Relaxed surfaces of V3Se4 (P63/m)

Miller indices refer to the conventional cell with roughly a = 9.5 Å, c = 3.3 Å. A slab's termination, or an adsorbate's site, needn't be the most stable one. Unless it was free, the lattice is the bulk crystal's, which may come from another functional.

A (11-20) slab (24 Se and 18 V atoms), relaxed in PBEsol:
42
Lattice="3.3047 0 0 0 16.3307 0 0 0 28.7028" pbc="T T F"
Se 0.826 10.726 7.134
Se 0.826 7.418 8.163
V 2.479 9.212 8.153
Se 0.826 3.135 8.283
V 2.479 11.983 8.727
Se 0.826 13.751 9.019
V 0.826 5.248 9.324
Se 2.479 0.49 10.089
V 2.479 3.295 10.083
Se 2.479 10.186 10.333
V 0.826 11.982 10.77
Se 2.479 5.576 11.013
V 0.826 15.408 11.234
Se 0.826 2.77 11.932
Se 2.479 13.564 11.914
V 2.479 0.903 12.499
Se 0.826 10.911 13.131
V 2.479 4.211 13.236
Se 0.826 15.85 13.626
V 0.826 13.238 13.831
Se 0.826 5.863 13.952
Se 2.479 2.303 14.751
V 2.479 11.258 14.871
Se 2.479 8.646 15.077
V 0.826 3.954 15.466
Se 2.479 13.585 15.572
V 0.826 7.263 16.204
Se 2.479 5.395 16.771
Se 0.826 10.933 16.789
V 2.479 9.088 17.469
Se 0.826 2.59 17.69
V 2.479 12.514 17.932
Se 0.826 14.31 18.37
V 0.826 4.87 18.62
Se 0.826 7.675 18.614
V 2.479 2.918 19.379
Se 2.479 10.745 19.684
V 0.826 12.513 19.975
Se 2.479 5.031 20.419
Se 2.479 0.748 20.539
V 0.826 15.284 20.55
Se 2.479 13.77 21.568

A (11-20) slab (24 Se and 18 V atoms), relaxed in PBEsol with the first 20 atoms held:
42
Lattice="3.3047 0 0 0 16.3307 0 0 0 29.4142" pbc="T T F"
V 2.479 3.092 11.887
Se 2.479 10.476 11.899
Se 2.479 0.466 11.994
V 0.826 12.162 12.508
Se 2.479 5.389 12.706
V 0.826 15.426 13.15
Se 0.826 2.722 13.771
Se 2.479 13.609 13.771
V 2.479 0.904 14.393
Se 0.826 10.942 14.837
V 2.479 4.169 15.034
Se 0.826 15.865 15.548
Se 0.826 5.854 15.643
V 0.826 13.238 15.656
Se 2.479 2.311 16.614
V 2.479 11.258 16.601
Se 2.479 8.631 16.709
V 0.826 3.997 17.222
Se 2.479 13.554 17.42
V 0.826 7.261 17.864
Se 2.479 8.474 7.362
V 0.826 7.261 8.664
Se 2.479 5.421 8.942
Se 0.826 11.035 8.884
V 2.479 9.231 9.702
Se 0.826 2.879 10.11
V 2.479 12.236 10.364
Se 0.826 13.975 10.828
V 0.826 5.166 10.897
Se 0.826 7.832 10.943
Se 2.479 5.435 18.514
Se 0.826 10.912 18.51
V 2.479 9.071 19.102
Se 0.826 2.711 19.576
V 2.479 12.43 19.832
Se 0.826 7.699 20.266
V 0.826 5.039 20.482
Se 0.826 14.17 20.459
V 2.479 3.313 21.209
Se 2.479 10.479 21.395
V 0.826 12.198 21.685
Se 2.479 5.361 22.3

A (10-10) slab (16 Se and 12 V atoms), relaxed in PBEsol with the first 10 atoms held:
28
Lattice="3.3047 0 0 0 9.4285 0 0 0 29.4841" pbc="T T F"
V 0.826 5.977 12.181
V 2.479 8.165 12.353
V 0.826 2.83 13.258
Se 2.479 1.066 13.573
Se 2.479 4.714 13.628
Se 0.826 7.557 14.039
V 0.826 5.336 15.445
Se 0.826 2.937 15.884
Se 2.479 6.491 16.815
V 2.479 4.093 17.254
V 0.826 0.467 7.478
Se 0.826 7.577 7.559
Se 2.479 1.809 8.589
V 2.479 8.767 8.97
Se 2.479 6.59 10.489
Se 0.826 9.418 10.873
Se 0.826 3.638 10.956
V 2.479 1.877 11.283
Se 2.479 1.966 18.775
Se 0.826 8.497 18.966
Se 0.826 4.815 19.069
V 2.479 6.714 19.38
V 0.826 1.268 20.435
V 2.479 3.631 20.534
V 0.826 7.752 21.218
Se 2.479 6.026 21.756
Se 2.479 0.05 21.973
Se 0.826 2.937 22.193

A (12-31) slab (40 Se and 30 V atoms), relaxed in PBEsol:
70
Lattice="9.9909 0 0 -2.2627 11.2899 0 0 0 27.3892" pbc="T T F"
Se 5.455 9.036 7.39
Se -0.837 9.442 8.004
Se 7.506 6.711 8.881
Se 8.608 3.585 8.956
Se 3.401 11.101 9.023
Se 4.837 2.898 9.215
V 4.119 8.866 9.221
V 1.144 10.035 9.185
V 6.992 1.917 9.432
V 6.697 9.09 9.439
Se 8.985 0.268 9.501
V 6.523 4.549 9.522
V -0.387 7.805 9.678
Se 1.957 7.996 10.163
Se 2.34 0.525 10.302
V 4.586 0.912 11.14
V 5.155 10.634 11.112
Se -0.353 5.792 11.226
Se 5.244 8.199 11.168
V 7.996 3.974 11.343
Se -1.577 8.998 11.293
V 7.416 6.726 11.495
V 0.808 9.794 11.566
V 0.164 0.148 11.701
Se 5.758 4.951 11.718
Se 6.887 1.727 11.751
Se 0.108 2.544 11.759
Se 3.497 2.634 12.487
Se 3.015 10.316 12.482
Se 6.358 10.45 13.298
V 8.705 1.592 13.53
V 5.67 3.035 13.52
Se 0.741 7.988 13.488
Se -0.342 11.113 13.475
V -0.842 6.178 13.59
V -1.497 8.898 13.8
V 4.244 0.751 13.869
V 1.209 2.195 13.859
Se 7.994 3.963 13.915
Se 6.911 7.088 13.901
Se 1.293 4.627 14.091
Se 6.418 1.152 14.903
Se 4.637 4.76 14.908
Se -0.184 1.242 15.63
Se 3.027 2.06 15.638
V -0.241 3.639 15.688
Se 1.894 10.126 15.672
V 6.844 5.282 15.823
V 0.236 8.351 15.895
V -0.344 11.102 16.046
Se -0.762 6.079 16.096
V 5.329 2.874 16.25
Se 2.408 6.878 16.221
Se 8.005 9.284 16.163
V 2.496 4.443 16.277
Se 7.574 3.262 17.087
Se 5.695 7.08 17.226
V 8.039 7.271 17.711
Se 0.929 3.519 17.888
V 1.128 10.527 17.868
V 2.922 1.87 17.957
V 0.955 5.986 17.95
Se 5.077 0.888 18.174
V 6.508 5.041 18.204
V 3.533 6.21 18.169
Se 1.307 0.202 18.434
Se 4.251 3.976 18.367
Se 0.146 8.365 18.508
Se 8.488 5.634 19.385
Se 2.197 6.04 19.999

A (21-30) slab (32 Se and 24 V atoms), relaxed in PBEsol with the first 20 atoms held:
56
Lattice="3.3047 0 0 0 24.9455 0 0 0 26.849" pbc="T T F"
V 0.826 2.382 11.396
V 0.826 11.753 11.605
Se 2.479 7.029 11.768
Se 0.826 14.353 11.995
V 2.479 9.629 12.158
V 2.479 19 12.366
V 0.826 5.466 12.643
Se 2.479 3.564 12.91
Se 0.826 20.541 13.283
Se 2.479 11.729 13.397
Se 0.826 0.743 13.452
Se 2.479 16.878 13.566
Se 0.826 8.909 13.939
V 2.479 7.007 14.206
V 0.826 18.418 14.483
V 0.826 2.844 14.691
Se 2.479 23.066 14.854
Se 0.826 5.443 15.081
V 2.479 0.72 15.244
V 2.479 10.091 15.453
Se 2.479 10.69 6.936
Se 0.826 18.944 7.303
Se 0.826 1.762 7.613
Se 0.826 23.236 8.107
V 2.479 0.076 8.331
V 0.826 11.282 8.536
Se 2.479 16.012 8.633
V 0.826 20.83 8.715
V 2.479 18.754 9.095
V 2.479 2.753 9.395
V 0.826 14.508 9.616
Se 2.479 12.613 9.771
Se 0.826 4.43 10.035
Se 0.826 9.674 10.344
Se 2.479 20.812 10.43
Se 2.479 0.696 10.632
Se 0.826 17.872 10.83
V 2.479 15.948 11.127
V 0.826 21.47 15.722
Se 2.479 19.547 16.019
Se 0.826 11.777 16.217
Se 0.826 16.606 16.419
Se 2.479 2.798 16.505
Se 2.479 8.042 16.814
Se 0.826 24.805 17.078
V 2.479 22.91 17.233
V 0.826 9.72 17.454
V 0.826 18.664 17.754
V 2.479 16.588 18.134
Se 0.826 21.406 18.216
V 2.479 1.19 18.313
V 0.826 12.397 18.518
Se 2.479 14.182 18.742
Se 2.479 10.711 19.236
Se 2.479 18.474 19.546
Se 0.826 1.783 19.913
